Relaxed surfaces of TiIr (Cmmm)

Miller indices refer to the conventional cell with roughly a = 5.9 Å, b = 6.8 Å, c = 2.9 Å. A slab's termination, or an adsorbate's site, needn't be the most stable one. Unless it was free, the lattice is the bulk crystal's, which may come from another functional.

A (110) slab (6 Ir and 6 Ti atoms), relaxed in r2SCAN:
12
Lattice="2.9222 0 0 0 4.5303 0 0 0 26.0845" pbc="T T F"
Ti 0 3.162 7.355
Ir 1.461 0.882 7.626
Ir 1.461 3.127 9.562
Ti 0 0.924 9.698
Ti 0 3.643 11.846
Ir 1.461 1.421 12.029
Ir 1.461 3.751 14.055
Ti 0 1.529 14.239
Ti 0 4.248 16.386
Ir 1.461 2.045 16.523
Ir 1.461 4.29 18.458
Ti 0 2.01 18.73

A (110) slab (6 Ir and 6 Ti atoms), relaxed in r2SCAN with the first 4 atoms held:
12
Lattice="2.9222 0 0 0 4.5303 0 0 0 26.1397" pbc="T T F"
Ir 1.461 3.747 11.835
Ti 0 1.539 12.035
Ti 0 4.275 14.104
Ir 1.461 2.066 14.305
Ti 0 1.48 7.42
Ir 1.461 3.75 7.646
Ir 1.461 1.482 9.714
Ti 0 3.75 9.673
Ir 1.461 4.332 16.426
Ti 0 2.064 16.467
Ir 1.461 2.064 18.494
Ti 0 4.334 18.72

A (021) slab (14 Ir and 14 Ti atoms), relaxed in r2SCAN:
28
Lattice="5.391 0 0 -2.1234 4.9552 0 0 0 28.2609" pbc="T T F"
Ti -1.052 2.476 7.372
Ti 0.578 4.947 7.372
Ir 0.001 0 7.628
Ir 1.632 2.479 7.647
Ir 3.466 1.269 9.58
Ti 0.819 1.185 9.671
Ir -0.2 3.687 9.677
Ti 2.501 3.736 9.671
Ir 1.816 2.357 11.807
Ti -0.838 2.216 11.907
Ti 0.901 4.853 11.907
Ir -1.741 4.703 12.003
Ir 0.247 3.392 14.033
Ti 1.464 0.938 14.13
Ti 2.982 3.241 14.13
Ir 4.199 0.786 14.228
Ir -1.327 4.43 16.258
Ti -0.107 1.962 16.354
Ti 1.422 4.281 16.354
Ir 2.63 1.821 16.454
Ti 1.945 0.443 18.59
Ir 4.646 0.491 18.584
Ti 3.627 2.993 18.59
Ir 0.98 2.909 18.681
Ir 2.814 1.7 20.614
Ir -0.946 4.179 20.632
Ti 0.107 1.702 20.889
Ti 1.745 4.186 20.889

A (131) slab (14 Ir and 14 Ti atoms), relaxed in r2SCAN:
28
Lattice="5.391 0 0 -1.6836 6.3981 0 0 0 25.9544" pbc="T T F"
Ti 2.608 3.298 7.482
Ir -0.109 3.176 7.676
Ti 4.364 0.935 8.168
Ir 1.783 1.061 8.468
Ti -0.89 5.157 8.923
Ir 1.844 5.09 9.178
Ti 0.756 2.837 9.958
Ir 3.509 2.853 9.969
Ir 5.183 0.534 10.724
Ti 2.509 0.561 10.854
Ir -0.221 4.676 11.548
Ti 2.498 4.618 11.746
Ir 1.333 2.335 12.501
Ti 4.06 2.333 12.584
Ti 0.153 0.026 13.371
Ir 2.879 0.024 13.453
Ti 0.031 4.14 14.209
Ir 2.75 4.082 14.407
Ti 1.704 1.799 15.1
Ir 4.421 1.825 15.23
Ir -0.98 5.905 15.985
Ti 1.773 5.921 15.997
Ir 0.685 3.668 16.776
Ti 3.419 3.601 17.032
Ir 2.43 1.298 17.487
Ti -0.152 1.424 17.786
Ir 2.638 5.581 18.279
Ti -0.079 5.46 18.473

A (111) slab (12 Ir and 12 Ti atoms), relaxed in r2SCAN:
24
Lattice="4.5303 0 0 0.6418 5.3526 0 0 0 28.2903" pbc="T T F"
Ti 1.246 2.653 7.415
Ir 1.804 5.347 7.611
Ti 3.432 0.759 8.408
Ir 3.689 3.333 8.656
Ir 1.418 1.85 9.848
Ti 1.474 4.454 9.818
Ti 3.609 2.44 11.059
Ir 3.742 5.117 11.108
Ti 0.89 0.711 12.281
Ir 1.406 3.407 12.28
Ir 3.11 1.355 13.584
Ti 3.63 4.056 13.555
Ti 0.9 2.325 14.736
Ir 1.42 5.027 14.706
Ti 2.998 0.317 16.01
Ir 3.125 2.974 16.01
Ir 0.789 1.264 17.183
Ti 0.921 3.941 17.232
Ir 3.112 4.532 18.442
Ti 3.057 1.927 18.472
Ir 0.841 3.048 19.634
Ti 0.457 0.27 19.882
Ir 2.727 1.034 20.68
Ti 3.285 3.729 20.876
